Relaxed structures: Ti5Rh3

One point defect at a time was put into Ti5Rh3: Ti vacancy (8-fold site); Rh vacancy. The perfect cell has 32 atoms. Its lattice was held, and the atoms relaxed.

Ti5Rh3 (P63/mcm), relaxed in r2SCAN (our DFT code):
{"group": "P6_3/mcm", "cell": {"a": 7.558, "c": 5.064}, "sites": [["Rh", "6g", 0, 0.3974, 0.25], ["Ti", "4d", "1/3", "2/3", 0], ["Ti", "6g", 0, 0.2356, 0.75]]}

Ti5Rh3 (P63/mcm), relaxed in PBEsol (our DFT code):
{"group": "P6_3/mcm", "cell": {"a": 7.512, "c": 5.018}, "sites": [["Rh", "6g", 0, 0.3977, 0.75], ["Ti", "4d", "1/3", "2/3", 0], ["Ti", "6g", 0, 0.2354, 0.25]]}

Ti5Rh3 (P63/mcm), relaxed in optPBE-vdW (VASP):
{"group": "P6_3/mcm", "cell": {"a": 7.608, "c": 5.092}, "sites": [["Rh", "6g", 0, 0.3955, 0.75], ["Ti", "4d", "1/3", "2/3", 0], ["Ti", "6g", 0, 0.2347, 0.25]]}

A neutral Ti vacancy (8-fold site) in Ti5Rh3 (P63/mcm), 32-atom cell, relaxed in r2SCAN (our DFT code):
{"group": "P312", "cell": {"a": 7.558, "c": 10.127}, "sites": [["Rh", "6l", 0.003, 0.3951, 0.8812], ["Rh", "6l", 0.0107, 0.4061, 0.3716], ["Ti", "1d", "1/3", "2/3", 0.5], ["Ti", "1e", "2/3", "1/3", 0], ["Ti", "1f", "2/3", "1/3", 0.5], ["Ti", "2h", "1/3", "2/3", 0.2167], ["Ti", "2i", "2/3", "1/3", 0.2507], ["Ti", "6l", 0.0021, 0.2399, 0.626], ["Ti", "6l", 0.2345, 0.0047, 0.1247]]}

A neutral Ti vacancy (8-fold site) in Ti5Rh3 (P63/mcm), 32-atom cell, relaxed in PBEsol (our DFT code):
{"group": "P312", "cell": {"a": 7.512, "c": 10.036}, "sites": [["Rh", "6l", 0.0035, 0.3961, 0.8811], ["Rh", "6l", 0.0106, 0.4064, 0.3718], ["Ti", "1d", "1/3", "2/3", 0.5], ["Ti", "1e", "2/3", "1/3", 0], ["Ti", "1f", "2/3", "1/3", 0.5], ["Ti", "2h", "1/3", "2/3", 0.216], ["Ti", "2i", "2/3", "1/3", 0.2511], ["Ti", "6l", 0.0012, 0.2391, 0.6259], ["Ti", "6l", 0.2346, 0.0043, 0.1248]]}

A neutral Ti vacancy (8-fold site) in Ti5Rh3 (P63/mcm), 32-atom cell, relaxed in optPBE-vdW (VASP):
{"group": "P312", "cell": {"a": 7.608, "c": 10.184}, "sites": [["Rh", "6l", 0.0033, 0.3942, 0.8811], ["Rh", "6l", 0.0098, 0.4035, 0.3719], ["Ti", "1d", "1/3", "2/3", 0.5], ["Ti", "1e", "2/3", "1/3", 0], ["Ti", "1f", "2/3", "1/3", 0.5], ["Ti", "2h", "1/3", "2/3", 0.2176], ["Ti", "2i", "2/3", "1/3", 0.2504], ["Ti", "6l", 0.0008, 0.2384, 0.6259], ["Ti", "6l", 0.2339, 0.0039, 0.1247]]}

A neutral Rh vacancy in Ti5Rh3 (P63/mcm), 32-atom cell, relaxed in r2SCAN (our DFT code):
{"group": "Amm2", "cell": {"a": 10.127, "b": 13.092, "c": 7.558}, "sites": [["Rh", "2b", 0.5, 0, 0.3959], ["Rh", "4c", 0.2656, 0, 0.6078], ["Rh", "4d", 0, 0.2053, 0.8111], ["Rh", "4e", 0.5, 0.1979, 0.7924], ["Rh", "8f", 0.2411, 0.1981, 0.1981], ["Ti", "2a", 0, 0, 0.7807], ["Ti", "2b", 0.5, 0, 0.7638], ["Ti", "4c", 0.2544, 0, 0.2308], ["Ti", "4d", 0, 0.1256, 0.1097], ["Ti", "4e", 0.5, 0.1176, 0.12], ["Ti", "8f", 0.1224, 0.1456, 0.5073], ["Ti", "8f", 0.2507, 0.1204, 0.8846], ["Ti", "8f", 0.3709, 0.171, 0.4897]]}

A neutral Rh vacancy in Ti5Rh3 (P63/mcm), 32-atom cell, relaxed in PBEsol (our DFT code):
{"group": "Amm2", "cell": {"a": 10.036, "b": 13.012, "c": 7.512}, "sites": [["Rh", "2a", 0, 0, 0.6024], ["Rh", "4c", 0.2337, 0, 0.3911], ["Rh", "4d", 0, 0.1978, 0.2065], ["Rh", "4e", 0.5, 0.2068, 0.1918], ["Rh", "8f", 0.2585, 0.1987, 0.8017], ["Ti", "2a", 0, 0, 0.2331], ["Ti", "2b", 0.5, 0, 0.2209], ["Ti", "4c", 0.2467, 0, 0.77], ["Ti", "4d", 0, 0.1173, 0.8791], ["Ti", "4e", 0.5, 0.1243, 0.8914], ["Ti", "8f", 0.1288, 0.1707, 0.5094], ["Ti", "8f", 0.2497, 0.1203, 0.1159], ["Ti", "8f", 0.3778, 0.1465, 0.4935]]}

A neutral Rh vacancy in Ti5Rh3 (P63/mcm), 32-atom cell, relaxed in optPBE-vdW (VASP):
{"group": "Amm2", "cell": {"a": 10.184, "b": 13.177, "c": 7.608}, "sites": [["Rh", "2b", 0.5, 0, 0.6041], ["Rh", "4c", 0.265, 0, 0.3907], ["Rh", "4d", 0, 0.2045, 0.1906], ["Rh", "4e", 0.5, 0.1969, 0.2041], ["Rh", "8f", 0.2412, 0.1975, 0.8026], ["Ti", "2a", 0, 0, 0.2212], ["Ti", "2b", 0.5, 0, 0.233], ["Ti", "4c", 0.2531, 0, 0.771], ["Ti", "4d", 0, 0.1227, 0.8901], ["Ti", "4e", 0.5, 0.117, 0.8796], ["Ti", "8f", 0.1223, 0.1472, 0.4946], ["Ti", "8f", 0.2503, 0.1199, 0.1161], ["Ti", "8f", 0.3713, 0.1705, 0.5084]]}
